Relaxed point defects in W2Ta2C3 (I4/mmm)

Each is one defect in a periodic cell, named by the atoms that it adds and removes. Nearby atoms may have rearranged, and its site needn't be the most stable one. Unless it was free, the lattice is the bulk crystal's, which may come from another functional.

O in place of one C atom (C29OTa20W20), relaxed in r2SCAN:
70
Lattice="-4.3952 0 8.5423 -8.7904 4.3952 0 -6.5928 -6.5928 -4.2711" pbc="T T T"
C -6.589 -6.581 -4.261
Ta -8.887 -4.395 -2.167
Ta -13.084 0.002 -2.16
C -10.988 -4.393 -2.124
O -6.593 -4.394 -2.13
Ta -15.382 -2.294 -2.111
C -13.195 -2.183 -2.132
Ta -10.985 -2.197 -2.144
C -8.771 -2.209 -2.131
Ta -6.587 -2.097 -2.118
C -10.983 0.004 -2.135
C -13.176 -4.39 -0.002
W -10.98 -4.405 0.032
C -8.774 -4.393 -0.012
W -17.539 -2.176 -0.013
W -13.227 -2.175 -0.016
W -8.745 -2.213 -0.014
W -4.435 -2.222 -0.013
C -13.19 0 -0.009
W -10.99 0.008 0.017
C -8.794 0.004 0.001
W -6.592 -0.005 0.02
C -4.387 -0.007 0
W -2.172 0.055 0.012
W -8.782 2.197 -0.011
W -6.588 -4.397 0.129
Ta -13.2 -4.397 2.13
C -10.988 -4.392 2.12
Ta -8.786 -4.393 2.133
C -17.581 -2.201 2.137
C -13.181 -2.194 2.135
Ta -10.982 -2.18 2.144
C -8.785 -2.191 2.135
C -4.394 -2.197 2.135
C -15.374 0.003 2.144
Ta -13.161 0.006 2.13
C -10.98 0.005 2.136
Ta -8.795 0.019 2.122
C -6.59 0.009 2.143
Ta -4.383 -0.007 2.12
C -2.178 0.015 2.138
Ta -10.995 2.2 2.146
C -8.779 2.196 2.134
Ta -6.561 2.2 2.136
Ta -15.382 -2.217 2.162
Ta -6.587 -2.17 2.158
W -10.981 -4.39 4.146
W -15.396 0.008 4.238
W -15.352 -4.398 4.26
W -17.599 -2.155 4.291
C -15.379 -2.196 4.278
W -13.162 -2.244 4.29
C -10.984 -2.202 4.279
W -8.803 -2.24 4.288
C -6.592 -2.188 4.278
W -10.997 0.002 4.258
W -6.584 0.007 4.265
W -13.181 2.197 4.283
C -10.989 2.197 4.27
W -8.786 2.21 4.283
C -8.799 -2.21 6.41
Ta -6.594 -2.186 6.398
Ta -13.209 0.003 6.419
C -10.99 0.005 6.405
Ta -8.777 0 6.425
C -6.587 -0.001 6.407
Ta -4.395 -0.012 6.409
C -13.183 2.196 6.41
Ta -10.983 2.182 6.39
C -8.794 2.196 6.407
